Relaxed structures from a DFT study of the reaction GeH2* → Ge* + H2(g) (elimination from an adsorbed fragment; the group's H leaves with one of its own H atoms) bridging neighbouring atoms of two dimers in one row (Ge and Ge) on otherwise H-covered Si(001)-2×1, with its top layer of Ge

They can include metastable forms and reference structures, such as a clean host or a free molecule. Learned potentials proposed many of the starting structures, and made any amorphous part.

A slab (Ge17H48Si96), relaxed in r2SCAN+rVV10 with the first 64 atoms held:
161
Lattice="15.3748 0 0 0 15.3748 0 0 0 27.5" pbc="T T F"
H 1.922 0.789 6
H 5.766 0.789 6
H 9.609 0.789 6
H 13.453 0.789 6
H 1.922 3.055 6
H 5.766 3.055 6
H 9.609 3.055 6
H 13.453 3.055 6
H 1.922 4.633 6
H 5.766 4.633 6
H 9.609 4.633 6
H 13.453 4.633 6
H 1.922 6.899 6
H 5.766 6.899 6
H 9.609 6.899 6
H 13.453 6.899 6
H 1.922 8.476 6
H 5.766 8.476 6
H 9.609 8.476 6
H 13.453 8.476 6
H 1.922 10.742 6
H 5.766 10.742 6
H 9.609 10.742 6
H 13.453 10.742 6
H 1.922 12.32 6
H 5.766 12.32 6
H 9.609 12.32 6
H 13.453 12.32 6
H 1.922 14.586 6
H 5.766 14.586 6
H 9.609 14.586 6
H 13.453 14.586 6
Si 1.922 1.922 6.968
Si 5.766 1.922 6.968
Si 9.609 1.922 6.968
Si 13.453 1.922 6.968
Si 1.922 5.766 6.968
Si 5.766 5.766 6.968
Si 9.609 5.766 6.968
Si 13.453 5.766 6.968
Si 1.922 9.609 6.968
Si 5.766 9.609 6.968
Si 9.609 9.609 6.968
Si 13.453 9.609 6.968
Si 1.922 13.453 6.968
Si 5.766 13.453 6.968
Si 9.609 13.453 6.968
Si 13.453 13.453 6.968
Si 0 1.922 8.327
Si 3.844 1.922 8.327
Si 7.687 1.922 8.327
Si 11.531 1.922 8.327
Si 0 5.766 8.327
Si 3.844 5.766 8.327
Si 7.687 5.766 8.327
Si 11.531 5.766 8.327
Si 0 9.609 8.327
Si 3.844 9.609 8.327
Si 7.687 9.609 8.327
Si 11.531 9.609 8.327
Si 0 13.453 8.327
Si 3.844 13.453 8.327
Si 7.687 13.453 8.327
Si 11.531 13.453 8.327
Si 15.337 -0.001 9.687
Si 3.874 3.847 9.691
Si 7.656 3.846 9.692
Si 15.337 3.845 9.687
Si 11.541 3.85 9.7
Si 3.87 7.681 9.676
Si 7.66 7.683 9.677
Si 11.581 7.674 9.667
Si 15.353 7.685 9.682
Si 3.87 11.538 9.676
Si 7.66 11.535 9.677
Si 11.581 11.545 9.667
Si 15.353 11.533 9.682
Si 3.874 15.372 9.691
Si 7.655 15.373 9.692
Si 11.542 15.368 9.7
Si 9.63 7.65 10.925
Si 9.63 11.568 10.925
Si 1.916 0 10.967
Si 1.916 3.843 10.967
Si 9.588 3.862 11.005
Si 1.927 7.687 10.967
Si 1.926 11.532 10.967
Si 9.588 15.357 11.005
Si 13.442 3.846 11.126
Si 5.769 3.85 11.134
Si 5.759 7.672 11.1
Si 13.463 7.681 11.112
Si 5.759 11.546 11.1
Si 13.463 11.538 11.112
Si 5.769 15.368 11.134
Si 13.442 15.372 11.126
Si 9.716 9.609 12.138
Si 1.915 1.922 12.287
Si 9.596 1.922 12.302
Si 1.912 5.765 12.286
Si 9.57 5.796 12.345
Si 1.948 9.609 12.286
Si 9.57 13.422 12.345
Si 1.913 13.453 12.286
Si 5.761 9.609 12.45
Si 5.762 1.922 12.526
Si 13.441 1.922 12.525
Si 5.767 5.778 12.544
Si 13.439 5.77 12.529
Si 13.487 9.609 12.494
Si 5.767 13.44 12.544
Si 13.439 13.448 12.529
Si 7.865 9.609 13.481
Si 11.462 9.609 13.7
Si 0.09 1.922 13.763
Si 3.738 1.922 13.764
Si 7.776 1.922 13.779
Si 11.421 1.922 13.775
Si 0.091 5.768 13.766
Si 3.735 5.765 13.76
Si 11.417 5.779 13.788
Si 0.119 9.609 13.752
Si 3.776 9.609 13.764
Si 11.417 13.439 13.788
Si 0.091 13.45 13.766
Si 3.735 13.453 13.76
Si 7.749 5.828 13.874
Si 7.749 13.39 13.874
Ge 0.67 0 15.039
Ge 3.16 -0.001 15.039
Ge 0.669 3.844 15.039
Ge 3.159 3.844 15.039
Ge 0.684 7.691 15.036
Ge 3.175 7.689 15.036
Ge 10.846 7.737 15.019
Ge 8.352 7.876 15.041
Ge 8.352 11.343 15.04
Ge 0.684 11.527 15.036
Ge 3.175 11.529 15.036
Ge 10.846 11.482 15.019
Ge 8.349 3.849 15.071
Ge 10.843 3.848 15.054
Ge 8.349 15.369 15.071
Ge 10.843 15.371 15.054
H 11.422 7.789 16.442
H 11.421 11.43 16.442
H 0.104 0 16.466
H 3.727 -0.001 16.466
H 7.807 0.045 16.507
H 11.412 0.003 16.48
H 0.104 3.843 16.466
H 3.726 3.846 16.466
H 7.808 3.798 16.507
H 11.413 3.841 16.48
H 0.118 7.703 16.463
H 3.739 7.683 16.464
H 0.118 11.514 16.463
H 3.739 11.536 16.464
H 6.04 9.61 16.723
Ge 7.576 9.61 16.674
H 8.104 9.611 18.118

A slab (Ge17H46Si96), relaxed in r2SCAN+rVV10 with the first 64 atoms held:
159
Lattice="15.3748 0 0 0 15.3748 0 0 0 27.5" pbc="T T F"
H 1.922 0.789 6
H 5.766 0.789 6
H 9.609 0.789 6
H 13.453 0.789 6
H 1.922 3.055 6
H 5.766 3.055 6
H 9.609 3.055 6
H 13.453 3.055 6
H 1.922 4.633 6
H 5.766 4.633 6
H 9.609 4.633 6
H 13.453 4.633 6
H 1.922 6.899 6
H 5.766 6.899 6
H 9.609 6.899 6
H 13.453 6.899 6
H 1.922 8.476 6
H 5.766 8.476 6
H 9.609 8.476 6
H 13.453 8.476 6
H 1.922 10.742 6
H 5.766 10.742 6
H 9.609 10.742 6
H 13.453 10.742 6
H 1.922 12.32 6
H 5.766 12.32 6
H 9.609 12.32 6
H 13.453 12.32 6
H 1.922 14.586 6
H 5.766 14.586 6
H 9.609 14.586 6
H 13.453 14.586 6
Si 1.922 1.922 6.968
Si 5.766 1.922 6.968
Si 9.609 1.922 6.968
Si 13.453 1.922 6.968
Si 1.922 5.766 6.968
Si 5.766 5.766 6.968
Si 9.609 5.766 6.968
Si 13.453 5.766 6.968
Si 1.922 9.609 6.968
Si 5.766 9.609 6.968
Si 9.609 9.609 6.968
Si 13.453 9.609 6.968
Si 1.922 13.453 6.968
Si 5.766 13.453 6.968
Si 9.609 13.453 6.968
Si 13.453 13.453 6.968
Si 0 1.922 8.327
Si 3.844 1.922 8.327
Si 7.687 1.922 8.327
Si 11.531 1.922 8.327
Si 0 5.766 8.327
Si 3.844 5.766 8.327
Si 7.687 5.766 8.327
Si 11.531 5.766 8.327
Si 0 9.609 8.327
Si 3.844 9.609 8.327
Si 7.687 9.609 8.327
Si 11.531 9.609 8.327
Si 0 13.453 8.327
Si 3.844 13.453 8.327
Si 7.687 13.453 8.327
Si 11.531 13.453 8.327
Si 15.346 0 9.684
Si 3.88 3.847 9.691
Si 7.66 3.845 9.69
Si 11.551 3.848 9.694
Si 15.345 3.843 9.684
Si 3.861 7.68 9.67
Si 7.661 7.686 9.68
Si 11.564 7.685 9.683
Si 15.349 7.685 9.679
Si 3.861 11.539 9.67
Si 7.661 11.532 9.681
Si 11.564 11.533 9.683
Si 15.349 11.534 9.679
Si 3.879 15.372 9.691
Si 7.66 15.373 9.69
Si 11.552 15.371 9.694
Si 1.923 0.001 10.967
Si 1.923 3.843 10.966
Si 9.599 3.857 10.991
Si 1.922 7.686 10.965
Si 9.612 7.68 10.968
Si 1.922 11.533 10.966
Si 9.612 11.539 10.968
Si 9.6 15.362 10.991
Si 13.453 0.001 11.119
Si 13.452 3.843 11.119
Si 5.775 3.851 11.133
Si 5.751 7.666 11.084
Si 13.462 7.681 11.109
Si 13.462 11.538 11.109
Si 5.751 11.552 11.084
Si 5.775 15.367 11.134
Si 1.922 1.922 12.287
Si 9.604 1.922 12.294
Si 1.923 5.765 12.285
Si 9.591 5.787 12.327
Si 1.942 9.609 12.282
Si 9.683 9.609 12.269
Si 9.591 13.432 12.326
Si 1.922 13.454 12.286
Si 5.731 9.609 12.413
Si 5.77 1.922 12.524
Si 13.45 1.922 12.52
Si 5.775 5.782 12.538
Si 13.455 5.765 12.517
Si 13.496 9.609 12.488
Si 5.775 13.437 12.538
Si 13.456 13.454 12.517
Si 7.754 9.609 13.584
Si 11.497 9.609 13.737
Si 0.097 1.922 13.761
Si 3.746 1.922 13.763
Si 7.786 1.923 13.774
Si 11.429 1.922 13.767
Si 0.101 5.767 13.761
Si 3.745 5.766 13.76
Si 7.775 5.835 13.839
Si 11.44 5.767 13.77
Si 0.121 9.61 13.751
Si 3.774 9.61 13.753
Si 7.775 13.385 13.838
Si 0.101 13.452 13.763
Si 3.745 13.452 13.761
Si 11.44 13.453 13.77
Ge 0.678 0 15.038
Ge 3.168 0 15.038
Ge 0.677 3.844 15.037
Ge 3.167 3.845 15.037
Ge 10.852 3.846 15.044
Ge 0.689 7.69 15.032
Ge 3.181 7.693 15.031
Ge 10.903 7.713 15.024
Ge 0.689 11.529 15.033
Ge 3.181 11.527 15.032
Ge 10.903 11.506 15.023
Ge 10.851 15.373 15.045
Ge 8.358 3.858 15.055
Ge 8.408 7.774 15.148
Ge 8.408 11.445 15.146
Ge 8.357 15.361 15.054
Ge 6.934 9.61 15.971
H 11.484 7.732 16.446
H 11.483 11.488 16.445
H 0.112 0 16.465
H 3.735 0 16.465
H 7.814 0.024 16.49
H 11.422 0.002 16.47
H 0.109 3.844 16.463
H 3.733 3.846 16.464
H 7.816 3.821 16.491
H 11.423 3.844 16.469
H 0.124 7.7 16.459
H 3.743 7.695 16.459
H 0.123 11.519 16.46
H 3.743 11.527 16.46
